Relaxed surfaces of RbRh2Sb2 (I4/mmm)

Miller indices refer to the conventional cell with roughly a = 4.2 Å, c = 14.8 Å. A slab's termination, or an adsorbate's site, needn't be the most stable one. Unless it was free, the lattice is the bulk crystal's, which may come from another functional.

A (001) slab with Rb beyond the crystal's formula (3 Rb, 4 Rh and 4 Sb atoms), relaxed in r2SCAN+rVV10:
11
Lattice="4.1647 0 0 0 4.1647 0 0 0 30.7864" pbc="T T F"
Rb 0 0 8.169
Sb 2.082 2.082 10.154
Rh 2.082 0 11.677
Rh 0 2.082 11.677
Sb 0 0 13.196
Rb 2.082 2.082 15.393
Sb 0 0 17.59
Rh 2.082 0 19.11
Rh 0 2.082 19.11
Sb 2.082 2.082 20.632
Rb 0 0 22.618

A (001) slab (4 Rb, 8 Rh and 8 Sb atoms), relaxed in r2SCAN+rVV10:
20
Lattice="5.8898 0 0 0 5.8898 0 0 0 30.7864" pbc="T T F"
Rb 0 0 8.21
Sb 2.945 0 10.145
Sb 0 2.945 10.145
Rh 1.473 1.473 11.668
Rh 4.417 1.473 11.668
Rh 1.473 4.417 11.668
Rh 4.417 4.417 11.668
Sb 0 0 13.179
Sb 2.945 2.945 13.18
Rb 2.945 0 15.393
Rb 0 2.945 15.393
Sb 0 0 17.608
Sb 2.945 2.945 17.607
Rh 1.473 1.473 19.118
Rh 4.417 1.473 19.118
Rh 1.473 4.417 19.118
Rh 4.417 4.417 19.118
Sb 2.945 0 20.641
Sb 0 2.945 20.641
Rb 0 0 22.576
